Relaxed crystal structures

LuAu3Sc2O6 (P63/mcm), relaxed in r2SCAN:
{"group": "P6_3/mcm", "cell": {"a": 5.73, "c": 12.174}, "sites": [["Au", "6g", 0.3435, 0, 0.25], ["Lu", "2b", 0, 0, 0], ["Sc", "4d", "1/3", "2/3", 0], ["O", "12k", 0.3463, 0, 0.0824]]}

AgAu2Sc3O6 (C2/m), relaxed in r2SCAN:
{"group": "C2/m", "cell": {"a": 5.577, "b": 9.655, "c": 6.417, "beta": 106.8}, "sites": [["Ag", "2a", 0, 0, 0], ["Au", "4g", 0, 0.3323, 0], ["Sc", "2d", 0, 0.5, 0.5], ["Sc", "4h", 0, 0.1641, 0.5], ["O", "4i", 0.1169, 0, 0.3425], ["O", "8j", 0.1095, 0.3321, 0.332]]}

LuAu7Sc6O14 (P63/m), relaxed in r2SCAN:
{"group": "P6_3/m", "cell": {"a": 8.643, "c": 12.174}, "sites": [["Lu", "2b", 0, 0, 0], ["Sc", "12i", 0.2886, 0.8569, -0.0002], ["Au", "6h", 0.1969, 0.2467, 0.25], ["Au", "6h", 0.62, 0.5239, 0.25], ["Au", "2c", "1/3", "2/3", 0.25], ["O", "12i", 0.1988, 0.2491, 0.0825], ["O", "12i", 0.6204, 0.5244, 0.0819], ["O", "4f", "1/3", "2/3", 0.0816]]}

AgAu6Sc7O14 (R-3), relaxed in r2SCAN:
{"group": "R-3", "cell": {"a": 8.538, "c": 18.344}, "sites": [["Ag", "3a", 0, 0, 0], ["Au", "18f", 0.2833, 0.8584, 0.0005], ["Sc", "3b", 0, 0, 0.5], ["Sc", "18f", 0.2854, 0.8551, 0.4986], ["O", "6c", 0, 0, 0.116], ["O", "18f", 0.2842, 0.8563, 0.1118], ["O", "18f", 0.284, 0.8599, 0.8893]]}

AgAu6Sc7O14 (P63/m), relaxed in r2SCAN:
{"group": "P6_3/m", "cell": {"a": 8.539, "c": 12.229}, "sites": [["Sc", "2b", 0, 0, 0], ["Sc", "12i", 0.2851, 0.8551, -0.0019], ["Au", "6h", 0.19, 0.2398, 0.25], ["Au", "6h", 0.6166, 0.527, 0.25], ["Ag", "2c", "1/3", "2/3", 0.25], ["O", "12i", 0.1896, 0.2385, 0.0826], ["O", "12i", 0.6174, 0.5266, 0.0834], ["O", "4f", "1/3", "2/3", 0.076]]}

AgAu6Sc7O14 (P-1), relaxed in r2SCAN:
{"group": "P-1", "cell": {"a": 8.539, "b": 8.539, "c": 7.16, "alpha": 80.22, "beta": 120.72, "gamma": 120.01}, "sites": [["Ag", "1a", 0, 0, 0], ["Au", "2i", 0.2817, 0.8564, -0.0001], ["Au", "2i", 0.5734, 0.7145, -0.0018], ["Au", "2i", 0.8582, 0.5741, 0.0005], ["Sc", "1b", 0, 0, 0.5], ["Sc", "2i", 0.2862, 0.8592, 0.5029], ["Sc", "2i", 0.5712, 0.7157, 0.4961], ["Sc", "2i", 0.856, 0.5701, 0.5001], ["O", "2i", 0.1658, 0.0336, 0.3466], ["O", "2i", 0.4408, 0.8884, 0.333], ["O", "2i", 0.7311, 0.7444, 0.3321], ["O", "2i", 0.0171, 0.6044, 0.3357], ["O", "2i", 0.3017, 0.4585, 0.3344], ["O", "2i", 0.5868, 0.317, 0.3359], ["O", "2i", 0.8762, 0.177, 0.3334]]}
